Relaxed structures: P63/mmc Ti2AlN(0001) on P-3m1 MgBr2(0001)

7 cells of Ti2AlN(0001) on 4 of MgBr2(0001), with [1-540] along [11-20]; the film is strained by −2.9% and −2.9% in the plane and +1.7% along its normal. The learned potential PET-MAD placed the film on the substrate, for up to three pairs of terminations. DFT then relaxed up to 6 Å on each side of the interface, with the rest of the substrate held and the rest of the film rigid, and the same atoms of each slab alone.

The interface (14 Al, 24 Br, 12 Mg, 14 N and 28 Ti atoms), relaxed in r2SCAN+rVV10:
92
Lattice="7.6472 0 0 -3.8236 6.6227 0 0 0 43.2" pbc="T T F"
Br 1.914 1.105 6.541
Br 5.737 1.105 6.541
Br 0.002 4.416 6.541
Br 3.826 4.416 6.541
Mg 0 0.002 8.044
Mg 3.824 0.002 8.044
Mg -1.912 3.314 8.044
Mg 1.912 3.314 8.044
Br 0.003 2.209 9.539
Br 3.826 2.209 9.539
Br -1.909 5.52 9.539
Br 1.914 5.52 9.539
Br 1.912 1.104 12.799
Br 5.735 1.104 12.799
Br 0 4.415 12.799
Br 3.824 4.415 12.799
Mg 0 0 14.296
Mg 3.824 0 14.296
Mg -1.912 3.311 14.296
Mg 1.912 3.311 14.296
Br 0 2.208 15.793
Br 3.824 2.208 15.793
Br -1.912 5.519 15.793
Br 1.912 5.519 15.793
Br 1.919 1.119 18.943
Br 5.74 1.126 18.941
Br 0 4.439 18.947
Br 3.836 4.44 18.945
Mg 0.009 0.027 20.438
Mg 3.834 0.019 20.444
Mg -1.91 3.333 20.445
Mg 1.918 3.333 20.426
Br 0 2.236 21.934
Br 3.823 2.222 21.933
Br 1.933 5.54 21.932
Br -1.904 5.546 21.962
Ti -1.893 5.625 25.218
Ti -0.253 0.903 25.265
Ti 2.482 1.844 25.276
Ti 5.202 2.785 25.269
Ti 0.292 3.73 25.282
Ti 3.018 4.683 25.277
Ti 0.844 6.568 25.27
N 1.389 0.578 26.428
N 4.116 1.523 26.439
N -0.802 2.473 26.44
N 4.661 4.369 26.43
N -0.258 5.308 26.432
N 2.48 6.258 26.439
N 1.931 3.418 26.451
Ti 3.021 0.261 27.614
Ti 5.755 1.21 27.62
Ti 0.838 2.155 27.626
Ti 3.571 3.102 27.626
Ti -1.349 4.052 27.615
Ti 1.385 4.996 27.628
Ti 4.12 5.941 27.613
Al -0.255 0.896 29.892
Al 2.476 1.842 29.892
Al 5.207 2.789 29.892
Al 0.291 3.735 29.892
Al 3.022 4.681 29.892
Al -1.894 5.627 29.892
Al 0.837 6.573 29.892
Ti 3.022 0.262 32.124
Ti 5.753 1.208 32.124
Ti 0.837 2.155 32.124
Ti 3.569 3.101 32.124
Ti -1.348 4.047 32.124
Ti 1.384 4.993 32.124
Ti 4.115 5.939 32.124
N 1.384 0.577 33.317
N 4.115 1.523 33.317
N -0.801 2.47 33.317
N 1.93 3.416 33.317
N 4.661 4.362 33.317
N -0.255 5.308 33.317
N 2.476 6.254 33.317
Ti -0.253 0.891 34.51
Ti 2.478 1.837 34.51
Ti 5.209 2.783 34.51
Ti 0.293 3.729 34.51
Ti 3.024 4.675 34.51
Ti -1.892 5.621 34.51
Ti 0.839 6.567 34.51
Al 3.026 0.256 36.758
Al 5.757 1.202 36.758
Al 0.841 2.148 36.758
Al 3.572 3.094 36.758
Al -1.344 4.04 36.758
Al 1.387 4.986 36.758
Al 4.119 5.933 36.758

The strained slab of P63/mmc Ti2AlN(0001) alone (14 Al, 14 N and 28 Ti atoms), relaxed in r2SCAN+rVV10:
56
Lattice="7.6472 0 0 -3.8236 6.6227 0 0 0 25.6" pbc="T T F"
Ti -0.251 0.903 7.055
Ti 2.48 1.85 7.055
Ti 5.211 2.796 7.055
Ti 0.295 3.742 7.055
Ti 3.026 4.688 7.055
Ti -1.89 5.634 7.055
Ti 0.841 6.58 7.055
N 1.387 0.588 8.222
N 4.119 1.534 8.222
N -0.797 2.48 8.222
N 1.934 3.427 8.222
N 4.665 4.373 8.222
N -0.251 5.319 8.222
N 2.48 6.265 8.222
Ti 3.027 0.273 9.412
Ti 5.758 1.219 9.412
Ti 0.842 2.165 9.412
Ti 3.573 3.112 9.412
Ti -1.343 4.058 9.412
Ti 1.388 5.004 9.412
Ti 4.119 5.95 9.412
Al -0.252 0.907 11.68
Al 2.479 1.853 11.68
Al 5.21 2.799 11.68
Al 0.294 3.745 11.68
Al 3.025 4.691 11.68
Al -1.891 5.637 11.68
Al 0.84 6.583 11.68
Ti 3.025 0.273 13.912
Ti 5.757 1.219 13.912
Ti 0.84 2.165 13.912
Ti 3.572 3.111 13.912
Ti -1.344 4.057 13.912
Ti 1.387 5.003 13.912
Ti 4.118 5.949 13.912
N 1.387 0.588 15.105
N 4.118 1.534 15.105
N -0.798 2.48 15.105
N 1.933 3.426 15.105
N 4.664 4.372 15.105
N -0.252 5.318 15.105
N 2.479 6.264 15.105
Ti -0.25 0.901 16.298
Ti 2.481 1.847 16.298
Ti 5.212 2.793 16.298
Ti 0.296 3.739 16.298
Ti 3.027 4.685 16.298
Ti -1.889 5.631 16.298
Ti 0.842 6.577 16.298
Al 3.029 0.266 18.546
Al 5.761 1.212 18.546
Al 0.844 2.159 18.546
Al 3.576 3.105 18.546
Al -1.341 4.051 18.546
Al 1.391 4.997 18.546
Al 4.122 5.943 18.546

The interface (14 Al, 24 Br, 12 Mg, 14 N and 28 Ti atoms), relaxed in r2SCAN+rVV10:
92
Lattice="7.6472 0 0 -3.8236 6.6227 0 0 0 44.8" pbc="T T F"
Br 1.914 1.105 7.185
Br 5.737 1.105 7.185
Br 0.002 4.416 7.185
Br 3.826 4.416 7.185
Mg 0 0.002 8.688
Mg 3.824 0.002 8.688
Mg -1.912 3.314 8.688
Mg 1.912 3.314 8.688
Br 0.003 2.209 10.182
Br 3.826 2.209 10.182
Br -1.909 5.52 10.182
Br 1.914 5.52 10.182
Br 1.912 1.104 13.442
Br 5.735 1.104 13.442
Br 0 4.415 13.442
Br 3.824 4.415 13.442
Mg 0 0 14.94
Mg 3.824 0 14.94
Mg -1.912 3.311 14.94
Mg 1.912 3.311 14.94
Br 0 2.208 16.437
Br 3.824 2.208 16.437
Br -1.912 5.519 16.437
Br 1.912 5.519 16.437
Br 1.914 1.111 19.528
Br 5.737 1.113 19.531
Br 0.002 4.421 19.532
Br 3.828 4.423 19.532
Mg 0.003 0.008 21.021
Mg 3.825 0.009 21.02
Mg -1.909 3.319 21.024
Mg 1.914 3.318 21.02
Br 0.002 2.213 22.514
Br 3.824 2.217 22.514
Br -1.907 5.528 22.514
Br 1.914 5.527 22.515
Al 3.55 0.816 26.231
Al 6.271 1.773 26.229
Al 1.373 2.719 26.231
Al 4.105 3.67 26.23
Al -0.817 4.597 26.23
Al 1.913 5.554 26.225
Al -3.009 6.505 26.231
Ti 6.826 0.192 28.48
Ti 1.912 1.139 28.485
Ti 4.64 2.085 28.48
Ti -0.272 3.028 28.48
Ti 2.458 3.978 28.48
Ti -2.456 4.925 28.48
Ti 0.274 5.868 28.48
N 5.19 0.508 29.685
N 0.274 1.452 29.686
N 3.005 2.401 29.686
N -1.911 3.346 29.685
N 0.82 4.291 29.685
N 3.553 5.238 29.685
N -1.363 6.184 29.686
Ti 3.554 0.822 30.872
Ti 6.284 1.768 30.872
Ti 1.367 2.715 30.872
Ti 4.099 3.661 30.872
Ti -0.817 4.607 30.872
Ti 1.914 5.553 30.873
Ti -3.002 6.498 30.872
Al 6.828 0.192 33.123
Al 1.912 1.138 33.123
Al 4.643 2.084 33.123
Al -0.273 3.03 33.123
Al 2.458 3.976 33.123
Al -2.458 4.922 33.123
Al 0.274 5.868 33.123
Ti 3.551 0.823 35.362
Ti 6.282 1.769 35.362
Ti 1.366 2.715 35.362
Ti 4.097 3.661 35.362
Ti -0.819 4.607 35.362
Ti 1.912 5.553 35.362
Ti -3.004 6.499 35.362
N 5.187 0.508 36.555
N 0.271 1.454 36.555
N 3.002 2.4 36.555
N -1.914 3.346 36.555
N 0.818 4.292 36.555
N 3.549 5.239 36.555
N -1.367 6.185 36.555
Ti 6.825 0.191 37.75
Ti 1.909 1.137 37.75
Ti 4.641 2.083 37.75
Ti -0.276 3.029 37.75
Ti 2.455 3.975 37.75
Ti -2.461 4.921 37.75
Ti 0.271 5.867 37.75

The strained slab of P63/mmc Ti2AlN(0001) alone (14 Al, 14 N and 28 Ti atoms), relaxed in r2SCAN+rVV10:
56
Lattice="7.6472 0 0 -3.8236 6.6227 0 0 0 25.6" pbc="T T F"
Al 3.552 0.823 7.027
Al 6.283 1.769 7.027
Al 1.367 2.715 7.027
Al 4.098 3.661 7.027
Al -0.818 4.607 7.027
Al 1.913 5.553 7.027
Al -3.003 6.499 7.027
Ti 6.828 0.191 9.279
Ti 1.912 1.137 9.279
Ti 4.644 2.083 9.279
Ti -0.272 3.029 9.279
Ti 2.459 3.975 9.279
Ti -2.457 4.921 9.279
Ti 0.274 5.867 9.279
N 5.191 0.506 10.484
N 0.275 1.452 10.484
N 3.006 2.398 10.484
N -1.91 3.344 10.484
N 0.821 4.29 10.484
N 3.553 5.237 10.484
N -1.364 6.183 10.484
Ti 3.553 0.821 11.671
Ti 6.284 1.767 11.671
Ti 1.368 2.713 11.671
Ti 4.099 3.659 11.671
Ti -0.817 4.605 11.671
Ti 1.915 5.551 11.671
Ti -3.002 6.497 11.671
Al 6.829 0.19 13.92
Al 1.912 1.136 13.92
Al 4.644 2.082 13.92
Al -0.272 3.028 13.92
Al 2.459 3.974 13.92
Al -2.457 4.92 13.92
Al 0.274 5.866 13.92
Ti 3.551 0.821 16.159
Ti 6.282 1.767 16.159
Ti 1.366 2.713 16.159
Ti 4.097 3.659 16.159
Ti -0.819 4.605 16.159
Ti 1.912 5.551 16.159
Ti -3.004 6.497 16.159
N 5.188 0.506 17.352
N 0.272 1.452 17.352
N 3.003 2.398 17.352
N -1.913 3.344 17.352
N 0.818 4.29 17.352
N 3.549 5.237 17.352
N -1.367 6.183 17.352
Ti 6.826 0.189 18.547
Ti 1.91 1.135 18.547
Ti 4.641 2.081 18.547
Ti -0.275 3.027 18.547
Ti 2.456 3.973 18.547
Ti -2.46 4.919 18.547
Ti 0.271 5.865 18.547
